Relaxed structures: LaFeSi3

In LaFeSi3, every Fe atom was replaced by Mn, Ru or Os. Each began in the structure of LaFeSi3, and the atoms and the lattice relaxed within its symmetry.

LaFeSi3 (I4mm), relaxed in WC (GPAW):
{"group": "I4mm", "cell": {"a": 4.151, "c": 9.713}, "sites": [["Fe", "2a", 0, 0, 0.6591], ["La", "2a", 0, 0, 0.0011], ["Si", "2a", 0, 0, 0.4282], ["Si", "4b", 0, 0.5, 0.2565]]}

LaFeSi3 (I4mm), relaxed in mBEEF (VASP):
{"group": "I4mm", "cell": {"a": 4.135, "c": 9.664}, "sites": [["Fe", "2a", 0, 0, 0.6586], ["La", "2a", 0, 0, 0.0015], ["Si", "2a", 0, 0, 0.4256], ["Si", "4b", 0, 0.5, 0.2578]]}

LaFeSi3 (I4mm), relaxed in LAK (VASP):
{"group": "I4mm", "cell": {"a": 4.189, "c": 9.796}, "sites": [["Fe", "2a", 0, 0, 0.6583], ["La", "2a", 0, 0, 0.0021], ["Si", "2a", 0, 0, 0.4246], ["Si", "4b", 0, 0.5, 0.2582]]}

LaFeSi3 (I4mm), relaxed in HSE06 (our DFT code):
{"group": "I4mm", "cell": {"a": 4.139, "c": 9.733}, "sites": [["Fe", "2a", 0, 0, 0.6607], ["La", "2a", 0, 0, 0.999], ["Si", "2a", 0, 0, 0.4327], ["Si", "4b", 0, 0.5, 0.2545]]}

LaFeSi3 (I4mm), relaxed in HSE12s (our DFT code):
{"group": "I4mm", "cell": {"a": 4.133, "c": 9.693}, "sites": [["Fe", "2a", 0, 0, 0.661], ["La", "2a", 0, 0, 0.9991], ["Si", "2a", 0, 0, 0.433], ["Si", "4b", 0, 0.5, 0.2541]]}

LaMnSi3 (I4mm), relaxed in PBEsol (our DFT code):
{"group": "I4mm", "cell": {"a": 4.178, "c": 9.753}, "sites": [["La", "2a", 0, 0, 0.0005], ["Mn", "2a", 0, 0, 0.6591], ["Si", "2a", 0, 0, 0.4291], ["Si", "4b", 0, 0.5, 0.2563]]}

LaMnSi3 (I4mm), relaxed in WC (GPAW):
{"group": "I4mm", "cell": {"a": 4.194, "c": 9.775}, "sites": [["La", "2a", 0, 0, 0.0003], ["Mn", "2a", 0, 0, 0.6593], ["Si", "2a", 0, 0, 0.4295], ["Si", "4b", 0, 0.5, 0.2561]]}

LaMnSi3 (I4mm), relaxed in mBEEF (VASP):
{"group": "I4mm", "cell": {"a": 4.19, "c": 9.723}, "sites": [["La", "2a", 0, 0, 0.0007], ["Mn", "2a", 0, 0, 0.6586], ["Si", "2a", 0, 0, 0.4267], ["Si", "4b", 0, 0.5, 0.2576]]}

LaMnSi3 (I4mm), relaxed in LAK (VASP):
{"group": "I4mm", "cell": {"a": 4.231, "c": 9.877}, "sites": [["La", "2a", 0, 0, 0.0007], ["Mn", "2a", 0, 0, 0.6583], ["Si", "2a", 0, 0, 0.4262], ["Si", "4b", 0, 0.5, 0.258]]}

LaMnSi3 (I4mm), relaxed in HSE06 (our DFT code):
{"group": "I4mm", "cell": {"a": 4.175, "c": 9.92}, "sites": [["La", "2a", 0, 0, 0.9955], ["Mn", "2a", 0, 0, 0.6616], ["Si", "2a", 0, 0, 0.4392], ["Si", "4b", 0, 0.5, 0.2525]]}

LaMnSi3 (I4mm), relaxed in HSE12s (our DFT code):
{"group": "I4mm", "cell": {"a": 4.162, "c": 9.959}, "sites": [["La", "2a", 0, 0, 0.9936], ["Mn", "2a", 0, 0, 0.6621], ["Si", "2a", 0, 0, 0.4431], ["Si", "4b", 0, 0.5, 0.2512]]}

LaRuSi3 (I4mm), relaxed in WC (GPAW):
{"group": "I4mm", "cell": {"a": 4.24, "c": 9.934}, "sites": [["La", "2a", 0, 0, 0.0007], ["Ru", "2a", 0, 0, 0.6564], ["Si", "2a", 0, 0, 0.4193], ["Si", "4b", 0, 0.5, 0.2624]]}

LaRuSi3 (I4mm), relaxed in mBEEF (VASP):
{"group": "I4mm", "cell": {"a": 4.223, "c": 9.91}, "sites": [["La", "2a", 0, 0, 0.0009], ["Ru", "2a", 0, 0, 0.6562], ["Si", "2a", 0, 0, 0.4168], ["Si", "4b", 0, 0.5, 0.2637]]}

LaRuSi3 (I4mm), relaxed in LAK (VASP):
{"group": "I4mm", "cell": {"a": 4.274, "c": 10.043}, "sites": [["La", "2a", 0, 0, 0.0007], ["Ru", "2a", 0, 0, 0.6566], ["Si", "2a", 0, 0, 0.4163], ["Si", "4b", 0, 0.5, 0.2638]]}

LaOsSi3 (I4mm), relaxed in WC (GPAW):
{"group": "I4mm", "cell": {"a": 4.261, "c": 9.964}, "sites": [["La", "2a", 0, 0, 0.9998], ["Os", "2a", 0, 0, 0.6562], ["Si", "2a", 0, 0, 0.4203], ["Si", "4b", 0, 0.5, 0.2625]]}

LaOsSi3 (I4mm), relaxed in mBEEF (VASP):
{"group": "I4mm", "cell": {"a": 4.238, "c": 9.924}, "sites": [["La", "2a", 0, 0, 0.0003], ["Os", "2a", 0, 0, 0.6558], ["Si", "2a", 0, 0, 0.4183], ["Si", "4b", 0, 0.5, 0.2635]]}

LaOsSi3 (I4mm), relaxed in LAK (VASP):
{"group": "I4mm", "cell": {"a": 4.29, "c": 10.04}, "sites": [["La", "2a", 0, 0, 0.9998], ["Os", "2a", 0, 0, 0.6565], ["Si", "2a", 0, 0, 0.4191], ["Si", "4b", 0, 0.5, 0.263]]}

LaOsSi3 (I4mm), held on the lattice of LaFeSi3, relaxed in r2SCAN (our DFT code):
{"group": "I4mm", "cell": {"a": 4.167, "c": 9.766}, "sites": [["La", "2a", 0, 0, 0.0016], ["Os", "2a", 0, 0, 0.6543], ["Si", "2a", 0, 0, 0.4165], ["Si", "4b", 0, 0.5, 0.2645]]}

LaOsSi3 (I4mm), held on the lattice of LaFeSi3, relaxed in PBEsol (our DFT code):
{"group": "I4mm", "cell": {"a": 4.133, "c": 9.689}, "sites": [["La", "2a", 0, 0, 0.0022], ["Os", "2a", 0, 0, 0.6535], ["Si", "2a", 0, 0, 0.4154], ["Si", "4b", 0, 0.5, 0.2651]]}

LaOsSi3 (I4mm), held on the lattice of LaFeSi3, relaxed in WC (GPAW):
{"group": "I4mm", "cell": {"a": 4.151, "c": 9.713}, "sites": [["La", "2a", 0, 0, 0.0022], ["Os", "2a", 0, 0, 0.6537], ["Si", "2a", 0, 0, 0.4156], ["Si", "4b", 0, 0.5, 0.2649]]}

LaOsSi3 (I4mm), held on the lattice of LaFeSi3, relaxed in mBEEF (VASP):
{"group": "I4mm", "cell": {"a": 4.135, "c": 9.664}, "sites": [["La", "2a", 0, 0, 0.0027], ["Os", "2a", 0, 0, 0.6534], ["Si", "2a", 0, 0, 0.414], ["Si", "4b", 0, 0.5, 0.2656]]}

LaOsSi3 (I4mm), held on the lattice of LaFeSi3, relaxed in LAK (VASP):
{"group": "I4mm", "cell": {"a": 4.189, "c": 9.795}, "sites": [["La", "2a", 0, 0, 0.002], ["Os", "2a", 0, 0, 0.6544], ["Si", "2a", 0, 0, 0.4148], ["Si", "4b", 0, 0.5, 0.265]]}

LaOsSi3 (I4mm), held on the lattice of LaFeSi3, relaxed in HSE06 (our DFT code):
{"group": "I4mm", "cell": {"a": 4.138, "c": 9.736}, "sites": [["La", "2a", 0, 0, 0.0011], ["Os", "2a", 0, 0, 0.6546], ["Si", "2a", 0, 0, 0.4174], ["Si", "4b", 0, 0.5, 0.2641]]}
